Relaxed point defects in TiSi (Pnma)

Each is one defect in a periodic cell, named by the atoms that it adds and removes. Nearby atoms may have rearranged, and its site needn't be the most stable one. Unless it was free, the lattice is the bulk crystal's, which may come from another functional.

One interstitial S atom (SSi32Ti32), relaxed in r2SCAN with the lattice free:
65
Lattice="-0.0206 0 -10.0159 -6.555 -7.309 4.9944 -6.555 7.309 4.9944" pbc="T T T"
Ti -2.168 0.904 -8.18
Si -2.999 -2.733 -5.778
Ti -1.176 -0.925 -5.654
Si -3.005 0.91 -5.75
Ti -5.434 -2.755 -4.38
Ti -5.403 0.916 -4.381
Ti -5.403 4.566 -4.381
Si -3.603 -0.899 -4.315
Si -3.568 2.741 -4.303
Si -6.942 -4.568 -3.277
Si -6.871 -0.901 -3.27
Si -6.871 6.383 -3.27
Ti -8.724 -2.73 -3.186
Ti -8.683 0.926 -3.195
Ti -2.122 0.91 -3.173
Si -6.817 2.741 -3.169
Ti -8.683 4.557 -3.195
Ti -4.707 -4.568 -1.892
Ti -4.459 -0.924 -1.882
Ti -4.433 2.741 -1.878
Si -6.362 -6.431 -1.822
Si -6.362 -2.705 -1.822
Si -6.274 0.901 -1.791
Si -6.274 4.582 -1.791
Si -9.56 -2.737 -0.755
Si -9.554 0.907 -0.783
Si -2.991 0.905 -0.755
Ti -7.733 -4.568 -0.667
Si -3.02 -2.689 -0.674
Ti -7.731 -0.902 -0.66
Ti -1.146 -0.924 -0.669
Ti -7.72 2.741 -0.656
Ti -5.4 -2.767 0.586
Ti -11.989 0.928 0.614
Ti -5.385 0.896 0.6
Si -10.16 2.741 0.584
Ti -5.385 4.587 0.6
Si -10.158 -0.928 0.679
Si -3.574 -0.899 0.721
Si -3.562 2.741 0.682
Si -6.784 -0.96 1.748
Si -6.708 2.741 1.705
Si -6.784 6.442 1.748
Si -6.851 -4.568 1.751
Ti -8.677 -2.736 1.822
Ti -8.616 0.759 1.776
Ti -8.616 4.724 1.776
S -9.042 2.741 2.84
Ti -4.435 -4.568 3.112
Ti -11.014 -0.902 3.112
Ti -4.418 -0.929 3.125
Ti -4.39 2.741 3.115
Si -6.26 -6.379 3.21
Si -6.26 -2.756 3.21
Si -6.205 0.889 3.188
Si -6.205 4.594 3.188
Si -9.546 -2.732 4.24
Ti -7.729 -4.568 4.318
Ti -7.701 -0.902 4.325
Si -9.575 0.863 4.321
Ti -7.476 2.741 4.458
Ti -11.955 0.94 5.581
Si -10.129 -0.927 5.716
Si -10.126 2.741 5.739
Ti -10.973 -0.898 8.12
